Relaxed structures: PbTi2SnO6

In PbTi2SnO6, a fraction x of the Ti atoms was replaced by Al. Every composition used one cell of 10 atoms with 2 of these sites, and the atoms and the lattice relaxed.

PbTi2SnO6 (Amm2), relaxed in PBEsol (VASP):
{"group": "Amm2", "cell": {"a": 3.819, "b": 7.62, "c": 8.94}, "sites": [["O", "2b", 0.5, 0, 0.1781], ["O", "2b", 0.5, 0, 0.6566], ["O", "4d", 0, 0.2393, 0.6682], ["O", "4e", 0.5, 0.2326, 0.9172], ["Pb", "2a", 0, 0, 0.9906], ["Sn", "2a", 0, 0, 0.5113], ["Ti", "4e", 0.5, 0.2484, 0.2231]]}

PbTi2SnO6 (Amm2), relaxed in N12 (VASP):
{"group": "Amm2", "cell": {"a": 3.781, "b": 7.54, "c": 9.379}, "sites": [["O", "2b", 0.5, 0, 0.1788], ["O", "2b", 0.5, 0, 0.6544], ["O", "4d", 0, 0.2388, 0.6672], ["O", "4e", 0.5, 0.2274, 0.9081], ["Pb", "2a", 0, 0, 0.9986], ["Sn", "2a", 0, 0, 0.519], ["Ti", "4e", 0.5, 0.2494, 0.226]]}

PbTiAlSnO6 (Pm), unstable to distortion according to a learned potential, relaxed in N12 (VASP):
{"group": "Pm", "cell": {"a": 5.677, "b": 3.668, "c": 5.993, "beta": 101.85}, "sites": [["Al", "1b", 0.9824, 0.5, 0.5353], ["O", "1a", 0.4201, 0, 0.093], ["O", "1a", 0.906, 0, 0.581], ["O", "1b", 0.1491, 0.5, 0.8373], ["O", "1b", 0.2299, 0.5, 0.3912], ["O", "1b", 0.6435, 0.5, 0.8154], ["O", "1b", 0.6876, 0.5, 0.3246], ["Pb", "1a", 0.9659, 0, 0.9945], ["Sn", "1a", 0.5065, 0, 0.459], ["Ti", "1b", 0.4624, 0.5, 0.0152]]}
